Relaxed structures from a DFT study of SiH3(NEt2) adsorbed on Si0.5Ge0.5(100)-(2×1), with one H on each dimer atom

They can include metastable forms and reference structures, such as a clean host or a free molecule. Learned potentials proposed many of the starting structures, and made any amorphous part.

A slab (C4Ge28H37NSi29), relaxed in r2SCAN+rVV10 with the first 32 atoms held:
99
Lattice="11.0667 0 0 0 11.0667 0 0 0 32" pbc="T T F"
H 3.598 0.842 5.015
H 9.121 0.841 5.006
H 4.704 1.916 5.021
H 10.257 1.954 5.036
H 0.807 3.582 5.037
H 6.372 3.599 5.017
H 1.93 4.685 5.029
H 7.483 4.721 5.046
H 9.133 6.326 5.044
H 3.584 6.371 5
H 4.724 7.489 5.036
H 10.237 7.505 5.044
H 0.831 9.102 5.049
H 6.342 9.119 5.042
H 1.928 10.234 5.017
H 7.467 10.225 5.018
Ge 2.767 0 5.959
Ge 8.3 0 5.959
Si 0 2.767 5.959
Ge 5.533 2.767 5.959
Ge 2.767 5.533 5.959
Si 8.3 5.533 5.959
Si 0 8.3 5.959
Si 5.533 8.3 5.959
Si 1.383 1.383 7.343
Ge 6.917 1.383 7.343
Si 4.15 4.15 7.343
Ge 9.683 4.15 7.343
Si 1.383 6.917 7.343
Si 6.917 6.917 7.343
Ge 4.15 9.683 7.343
Ge 9.683 9.683 7.343
Si 2.725 2.807 8.675
Si 0.051 5.513 8.702
Ge 5.534 5.532 8.722
Ge 2.754 8.276 8.742
Si 8.258 8.303 8.688
Si 5.55 11.047 8.714
Ge 11.064 0.045 8.76
Ge 8.332 2.74 8.787
Ge 4.119 1.385 9.984
Ge 9.667 6.9 9.984
Si 1.369 4.13 10.136
Si 6.933 4.161 10.062
Si 1.394 9.699 10.055
Si 9.714 1.398 10.229
Ge 4.161 6.916 10.223
Ge 6.905 9.667 10.169
Si 2.769 11.055 11.35
Ge 5.533 2.776 11.369
Si 8.284 5.543 11.353
Ge 11.055 8.321 11.365
Si 0.037 2.767 11.576
Ge 2.729 5.492 11.624
Si 5.536 8.304 11.638
Ge 8.339 11.058 11.636
Si 1.456 1.286 12.811
Ge 9.635 4.239 12.85
Si 6.991 6.837 12.836
Si 4.08 9.774 12.833
Ge 6.829 1.437 12.935
Ge 1.288 6.988 12.937
Si 9.779 9.607 12.91
Ge 4.224 4.074 12.958
Si 4.994 0.451 14.109
Ge 3.254 2.166 14.139
Si 6.073 5.076 14.105
Si 10.522 6.052 14.136
Ge 8.795 7.782 14.119
Ge 2.26 8.887 14.121
Si 0.506 10.597 14.065
Ge 7.782 3.324 14.158
H 2.84 5.566 15.359
H 5.339 0.031 15.5
H 5.741 5.499 15.493
H 10.848 5.653 15.538
H 8.363 8.15 15.549
H 0.165 11.013 15.458
H 2.812 2.482 15.575
H 8.195 2.986 15.601
H 2.654 8.572 15.572
H 5.17 2.955 16.424
H 4.614 7.477 16.589
Si 2.585 5.413 16.83
H 1.661 4.268 17.006
H 1.906 6.666 17.249
C 5.38 3.005 17.496
H 6.332 3.521 17.627
H 5.976 5.684 17.697
C 4.746 7.429 17.674
N 3.965 5.064 17.79
H 5.503 1.984 17.864
H 5.593 8.068 17.927
H 3.329 3.111 18.126
C 5.021 6.009 18.132
H 3.855 7.844 18.145
C 4.242 3.702 18.236
H 5.162 5.996 19.224
H 4.473 3.726 19.311

A slab (C4Ge28H37NSi29), relaxed in r2SCAN+rVV10 with the first 32 atoms held:
99
Lattice="11.0667 0 0 0 11.0667 0 0 0 32" pbc="T T F"
H 3.598 0.842 5.015
H 9.121 0.841 5.006
H 4.704 1.916 5.021
H 10.257 1.954 5.036
H 0.807 3.582 5.037
H 6.372 3.599 5.017
H 1.93 4.685 5.029
H 7.483 4.721 5.046
H 9.133 6.326 5.044
H 3.584 6.371 5
H 4.724 7.489 5.036
H 10.237 7.505 5.044
H 0.831 9.102 5.049
H 6.342 9.119 5.042
H 1.928 10.234 5.017
H 7.467 10.225 5.018
Ge 2.767 0 5.959
Ge 8.3 0 5.959
Si 0 2.767 5.959
Ge 5.533 2.767 5.959
Ge 2.767 5.533 5.959
Si 8.3 5.533 5.959
Si 0 8.3 5.959
Si 5.533 8.3 5.959
Si 1.383 1.383 7.343
Ge 6.917 1.383 7.343
Si 4.15 4.15 7.343
Ge 9.683 4.15 7.343
Si 1.383 6.917 7.343
Si 6.917 6.917 7.343
Ge 4.15 9.683 7.343
Ge 9.683 9.683 7.343
Si 2.725 2.807 8.675
Si 0.051 5.513 8.702
Ge 5.533 5.533 8.722
Ge 2.754 8.276 8.742
Si 8.258 8.303 8.688
Si 5.55 11.047 8.714
Ge 11.064 0.045 8.76
Ge 8.332 2.74 8.787
Ge 4.119 1.385 9.985
Ge 9.667 6.9 9.985
Si 1.369 4.13 10.136
Si 6.933 4.161 10.062
Si 1.394 9.699 10.055
Si 9.714 1.398 10.229
Ge 4.161 6.916 10.223
Ge 6.905 9.667 10.169
Si 2.769 11.055 11.35
Ge 5.532 2.776 11.369
Si 8.283 5.543 11.353
Ge 11.054 8.321 11.365
Si 0.036 2.767 11.576
Ge 2.728 5.492 11.624
Si 5.536 8.304 11.638
Ge 8.339 11.059 11.636
Si 1.456 1.286 12.811
Si 6.991 6.837 12.837
Si 4.08 9.774 12.833
Ge 6.829 1.438 12.935
Ge 9.634 4.239 12.85
Ge 1.287 6.988 12.937
Si 9.779 9.607 12.91
Ge 4.224 4.075 12.958
Si 4.994 0.451 14.109
Ge 3.254 2.166 14.139
Si 6.072 5.077 14.106
Si 10.521 6.053 14.136
Ge 8.795 7.782 14.119
Ge 2.26 8.887 14.121
Si 0.505 10.597 14.065
Ge 7.781 3.324 14.159
H 2.837 5.56 15.36
H 5.338 0.032 15.501
H 5.74 5.5 15.495
H 10.847 5.653 15.538
H 8.363 8.15 15.549
H 0.165 11.013 15.458
H 2.811 2.482 15.575
H 8.194 2.986 15.602
H 2.654 8.572 15.572
H 5.162 2.959 16.437
H 4.595 7.48 16.607
Si 2.574 5.411 16.83
H 1.647 4.267 17.004
H 1.895 6.665 17.243
C 5.365 3.004 17.51
H 6.317 3.516 17.65
H 5.958 5.684 17.706
C 4.727 7.428 17.692
N 3.948 5.062 17.799
H 5.482 1.981 17.874
H 5.574 8.067 17.947
H 3.311 3.11 18.131
C 5.004 6.007 18.144
C 4.223 3.7 18.245
H 3.835 7.841 18.163
H 5.146 5.989 19.235
H 4.449 3.724 19.321

A slab (C4Ge28H37NSi29), relaxed in r2SCAN+rVV10 with the first 32 atoms held:
99
Lattice="11.0667 0 0 0 11.0667 0 0 0 32" pbc="T T F"
H 3.598 0.842 5.015
H 9.121 0.841 5.006
H 4.704 1.916 5.021
H 10.257 1.954 5.036
H 0.807 3.582 5.037
H 6.372 3.599 5.017
H 1.93 4.685 5.029
H 7.483 4.721 5.046
H 9.133 6.326 5.044
H 3.584 6.371 5
H 4.724 7.489 5.036
H 10.237 7.505 5.044
H 0.831 9.102 5.049
H 6.342 9.119 5.042
H 1.928 10.234 5.017
H 7.467 10.225 5.018
Ge 2.767 0 5.959
Ge 8.3 0 5.959
Si 0 2.767 5.959
Ge 5.533 2.767 5.959
Ge 2.767 5.533 5.959
Si 8.3 5.533 5.959
Si 0 8.3 5.959
Si 5.533 8.3 5.959
Si 1.383 1.383 7.343
Ge 6.917 1.383 7.343
Si 4.15 4.15 7.343
Ge 9.683 4.15 7.343
Si 1.383 6.917 7.343
Si 6.917 6.917 7.343
Ge 4.15 9.683 7.343
Ge 9.683 9.683 7.343
Si 2.724 2.807 8.674
Si 0.05 5.513 8.704
Ge 5.534 5.533 8.721
Ge 2.752 8.278 8.743
Si 8.259 8.303 8.688
Si 5.551 11.046 8.714
Ge 11.063 0.046 8.761
Ge 8.333 2.739 8.788
Ge 4.119 1.384 9.982
Ge 9.666 6.903 9.988
Si 1.367 4.127 10.134
Si 6.934 4.162 10.06
Si 1.393 9.701 10.057
Si 9.714 1.397 10.232
Ge 4.163 6.919 10.22
Ge 6.911 9.668 10.17
Ge 5.537 2.771 11.364
Si 8.282 5.544 11.355
Ge 11.047 8.331 11.369
Si 2.77 11.057 11.351
Si 0.037 2.764 11.58
Ge 2.728 5.491 11.613
Si 5.541 8.305 11.636
Ge 8.343 11.058 11.645
Si 1.462 1.287 12.819
Ge 9.634 4.238 12.85
Si 6.991 6.839 12.841
Si 4.084 9.774 12.828
Ge 6.828 1.435 12.936
Ge 4.226 4.075 12.942
Ge 1.285 6.985 12.923
Si 9.781 9.612 12.932
Si 4.992 0.451 14.106
Ge 3.262 2.176 14.143
Ge 7.772 3.328 14.147
Si 6.063 5.079 14.107
Si 10.524 6.05 14.136
Ge 8.796 7.779 14.125
Ge 2.276 8.87 14.116
Si 0.528 10.587 14.07
H 8.402 0.113 15.387
H 5.325 0.025 15.496
H 5.722 5.487 15.503
H 10.87 5.656 15.533
H 0.227 11.002 15.47
H 2.841 2.515 15.582
H 8.189 2.99 15.582
H 8.353 8.13 15.555
H 2.677 8.533 15.561
H 10.757 2.303 16.035
H 6.275 1.848 16.941
Si 8.471 10.961 16.872
C 10.816 2.658 17.067
H 10.273 3.602 17.129
H 9.561 9.981 17.106
H 0.798 2.865 17.294
H 7.169 10.372 17.264
H 8.178 3.266 17.749
N 8.855 1.271 17.825
H 10.854 0.702 17.962
C 10.259 1.617 18.035
C 6.474 2.006 18.005
C 7.937 2.32 18.253
H 5.86 2.846 18.332
H 6.152 1.115 18.544
H 10.372 1.981 19.066
H 8.095 2.497 19.327

A slab (C4Ge28H37NSi29), relaxed in r2SCAN+rVV10 with the first 32 atoms held:
99
Lattice="11.0667 0 0 0 11.0667 0 0 0 32" pbc="T T F"
H 3.598 0.842 5.015
H 9.121 0.841 5.006
H 4.704 1.916 5.021
H 10.257 1.954 5.036
H 0.807 3.582 5.037
H 6.372 3.599 5.017
H 1.93 4.685 5.029
H 7.483 4.721 5.046
H 9.133 6.326 5.044
H 3.584 6.371 5
H 4.724 7.489 5.036
H 10.237 7.505 5.044
H 0.831 9.102 5.049
H 6.342 9.119 5.042
H 1.928 10.234 5.017
H 7.467 10.225 5.018
Ge 2.767 0 5.959
Ge 8.3 0 5.959
Si 0 2.767 5.959
Ge 5.533 2.767 5.959
Ge 2.767 5.533 5.959
Si 8.3 5.533 5.959
Si 0 8.3 5.959
Si 5.533 8.3 5.959
Si 1.383 1.383 7.343
Ge 6.917 1.383 7.343
Si 4.15 4.15 7.343
Ge 9.683 4.15 7.343
Si 1.383 6.917 7.343
Si 6.917 6.917 7.343
Ge 4.15 9.683 7.343
Ge 9.683 9.683 7.343
Si 2.725 2.805 8.675
Si 0.051 5.512 8.701
Ge 5.533 5.535 8.721
Ge 2.755 8.278 8.742
Si 8.257 8.303 8.688
Si 5.549 11.047 8.715
Ge -0.001 0.045 8.761
Ge 8.332 2.74 8.787
Ge 4.118 1.383 9.987
Ge 9.665 6.899 9.982
Si 1.37 4.128 10.134
Si 6.934 4.165 10.059
Si 1.399 9.702 10.057
Si 9.716 1.398 10.228
Ge 4.165 6.922 10.224
Ge 6.902 9.665 10.17
Ge 5.533 2.779 11.364
Si 8.282 5.545 11.354
Ge 11.05 8.325 11.357
Si 2.774 11.052 11.362
Si 0.039 2.764 11.576
Ge 2.733 5.492 11.615
Si 5.537 8.306 11.65
Ge 8.338 11.057 11.63
Si 1.46 1.289 12.818
Ge 9.636 4.237 12.845
Si 6.994 6.84 12.844
Ge 6.829 1.438 12.924
Ge 1.285 6.986 12.919
Si 9.777 9.607 12.906
Si 4.083 9.773 12.856
Ge 4.228 4.08 12.953
Si 4.999 0.465 14.112
Ge 3.258 2.179 14.145
Si 6.08 5.073 14.105
Si 10.526 6.049 14.127
Ge 8.804 7.78 14.118
Ge 2.247 8.881 14.116
Si 0.5 10.598 14.063
Ge 7.783 3.319 14.15
H 5.419 8.325 15.409
H 5.37 0.084 15.506
H 5.755 5.488 15.497
H 10.862 5.653 15.526
H 0.158 11.006 15.458
H 2.823 2.507 15.582
H 8.189 2.979 15.595
H 8.394 8.146 15.552
H 2.6 8.535 15.57
H 3.144 6.005 15.79
H 3.692 4.665 16.8
C 3.075 5.565 16.788
Si 5.335 8.431 16.904
H 2.038 5.261 16.955
H 4.319 9.472 17.205
H 6.68 8.851 17.377
H 6.864 6.258 17.712
N 4.908 6.993 17.724
H 2.881 7.449 17.81
H 5.639 5.035 17.936
C 3.522 6.563 17.852
C 5.914 6.059 18.218
H 3.371 6.128 18.848
C 6.115 6.149 19.726
H 6.469 7.143 20.003
H 6.848 5.413 20.065
H 5.183 5.962 20.261
